Relaxed crystal structures

NaVMoO6 (Cm), relaxed in r2SCAN+U:
{"group": "Cm", "cell": {"a": 9.438, "b": 3.65, "c": 7.227, "beta": 111.61}, "sites": [["Na", "2a", 0, 0, 0], ["V", "2a", 0.1958, 0, 0.665], ["Mo", "2a", 0.8251, 0, 0.3853], ["O", "2a", 0.0294, 0, 0.6957], ["O", "2a", 0.9818, 0, 0.3163], ["O", "2a", 0.3254, 0, 0.8863], ["O", "2a", 0.675, 0, 0.162], ["O", "2a", 0.318, 0, 0.4647], ["O", "2a", 0.7066, 0, 0.5867]]}

NaBa2MoO6 (Fm-3m), relaxed in r2SCAN+U:
{"group": "Fm-3m", "cell": {"a": 8.355}, "sites": [["Ba", "8c", 0.25, 0.25, 0.25], ["Na", "4a", 0, 0, 0], ["Mo", "4b", 0.5, 0.5, 0.5], ["O", "24e", 0.2715, 0, 0]]}

CrMoO6 (Imm2), relaxed in r2SCAN+U:
{"group": "Imm2", "cell": {"a": 5.464, "b": 6.701, "c": 6.769}, "sites": [["Cr", "2a", 0, 0, 0], ["Mo", "2b", 0, 0.5, 0.9035], ["O", "4c", 0.2412, 0, 0.1381], ["O", "4d", 0, 0.2042, 0.8586], ["O", "4c", 0.2408, 0.5, 0.0571]]}

NaBa2MoO6 (R3m), relaxed in r2SCAN+U:
{"group": "R3m", "cell": {"a": 5.85, "c": 14.805}, "sites": [["Na", "3a", 0, 0, 0], ["Ba", "3a", 0, 0, 0.2449], ["Ba", "3a", 0, 0, 0.7425], ["Mo", "3a", 0, 0, 0.4921], ["O", "9b", 0.1488, 0.8512, 0.5804], ["O", "9b", 0.177, 0.823, 0.0955]]}
